Relaxed surfaces of LuRu2P2 (I4/mmm)

Miller indices refer to the conventional cell with roughly a = 4.0 Å, c = 9.4 Å. A slab's termination, or an adsorbate's site, needn't be the most stable one. Unless it was free, the lattice is the bulk crystal's, which may come from another functional.

A (001) slab with N added as an adsorbate (4 Lu, 1 N, 8 P and 8 Ru atoms), relaxed in RPBE with the first 13 atoms held:
21
Lattice="5.7416 0 0 0 5.7416 0 0 0 24.7403" pbc="T T F"
Lu 0 0 6.781
P 2.871 0 7.459
P 0 2.871 7.459
Ru 1.453 1.453 8.747
Ru 4.289 1.453 8.747
Ru 1.453 4.289 8.747
Ru 4.289 4.289 8.747
P 0 0 9.877
P 2.871 2.871 9.987
Lu 2.871 0 11.12
Lu 0 2.871 11.12
P 0 0 12.253
P 2.871 2.871 12.363
Ru 4.305 1.42 13.411
Ru 4.305 4.322 13.411
Ru 1.411 1.44 13.482
Ru 1.411 4.302 13.481
P 2.854 0 14.706
P 5.731 2.871 14.725
Lu 3.15 2.871 15.734
N 5.213 2.871 16.262

A (001) slab with N added as an adsorbate (4 Lu, 1 N, 8 P and 8 Ru atoms), relaxed in RPBE with the first 13 atoms held:
21
Lattice="5.7416 0 0 0 5.7416 0 0 0 24.7403" pbc="T T F"
Lu 0 0 6.781
P 2.871 0 7.459
P 0 2.871 7.459
Ru 1.453 1.453 8.747
Ru 4.289 1.453 8.747
Ru 1.453 4.289 8.747
Ru 4.289 4.289 8.747
P 0 0 9.877
P 2.871 2.871 9.987
Lu 2.871 0 11.12
Lu 0 2.871 11.12
P 0 0 12.253
P 2.871 2.871 12.363
Ru 1.428 1.422 13.451
Ru 4.314 1.422 13.451
Ru 1.428 4.32 13.451
Ru 4.314 4.32 13.451
P 2.871 0 14.739
P 0 2.871 14.71
Lu 2.871 2.871 15.673
N 0 2.871 16.307

A (001) slab (4 Lu, 8 P and 8 Ru atoms), relaxed in RPBE with the first 13 atoms held:
20
Lattice="5.7416 0 0 0 5.7416 0 0 0 24.7403" pbc="T T F"
Lu 0 0 6.781
P 2.871 0 7.459
P 0 2.871 7.459
Ru 1.453 1.453 8.747
Ru 4.289 1.453 8.747
Ru 1.453 4.289 8.747
Ru 4.289 4.289 8.747
P 0 0 9.877
P 2.871 2.871 9.987
Lu 2.871 0 11.12
Lu 0 2.871 11.12
P 0 0 12.253
P 2.871 2.871 12.363
Ru 1.419 1.418 13.489
Ru 4.323 1.418 13.489
Ru 1.419 4.323 13.489
Ru 4.323 4.323 13.489
P 2.871 0 14.78
P 0 2.871 14.78
Lu 2.871 2.871 15.46
